Relaxed surfaces of HfTiN2 (I41/amd)

Miller indices refer to the conventional cell with roughly a = 4.4 Å, c = 8.7 Å. A slab's termination, or an adsorbate's site, needn't be the most stable one. Unless it was free, the lattice is the bulk crystal's, which may come from another functional.

A (001) slab (6 Hf, 12 N and 6 Ti atoms), relaxed in PBEsol:
24
Lattice="4.3807 0 0 0 4.3807 0 0 0 25.9461" pbc="T T F"
N 0 1.095 7.48
N 2.19 3.286 7.462
Hf 0 3.286 7.587
Ti 2.19 1.095 7.702
Ti 0 1.095 9.731
N 2.19 1.095 9.686
N 0 3.286 9.677
Hf 2.19 3.286 9.728
Ti 0 3.286 11.844
N 0 1.095 11.88
Hf 2.19 1.095 11.865
N 2.19 3.286 11.945
N 0 3.286 14.001
Hf 0 1.095 14.081
N 2.19 1.095 14.066
Ti 2.19 3.286 14.102
Ti 2.19 1.095 16.215
Hf 0 3.286 16.218
N 0 1.095 16.26
N 2.19 3.286 16.269
Ti 0 1.095 18.244
Hf 2.19 3.286 18.36
N 2.19 1.095 18.466
N 0 3.286 18.484

A (100) slab (10 Hf, 20 N and 10 Ti atoms), relaxed in PBEsol:
40
Lattice="4.3807 0 0 0 8.7179 0 0 0 23.7614" pbc="T T F"
N 1.095 1.113 7.433
N 3.286 7.605 7.433
N 3.286 3.309 7.46
N 1.095 5.409 7.46
Hf 3.286 1.132 7.57
Hf 1.095 7.586 7.57
Ti 1.095 3.319 7.684
Ti 3.286 5.398 7.684
Ti 1.095 1.087 9.682
N 3.286 1.061 9.664
N 1.095 3.24 9.731
Hf 3.286 3.268 9.711
Hf 1.095 5.45 9.711
N 3.286 5.478 9.731
Ti 3.286 7.631 9.682
N 1.095 7.657 9.664
N 1.095 1.11 11.881
Hf 3.286 1.087 11.881
Ti 1.095 3.269 11.881
N 3.286 3.29 11.881
N 1.095 5.428 11.881
Ti 3.286 5.449 11.881
Hf 1.095 7.631 11.881
N 3.286 7.608 11.881
N 1.095 3.24 14.03
N 3.286 5.478 14.03
Ti 1.095 1.087 14.08
N 3.286 1.061 14.097
Hf 3.286 3.268 14.05
Hf 1.095 5.45 14.05
Ti 3.286 7.631 14.08
N 1.095 7.657 14.097
Ti 1.095 3.319 16.078
Ti 3.286 5.398 16.078
Hf 3.286 1.132 16.191
Hf 1.095 7.586 16.191
N 1.095 1.113 16.329
N 3.286 3.309 16.301
N 1.095 5.409 16.301
N 3.286 7.605 16.329
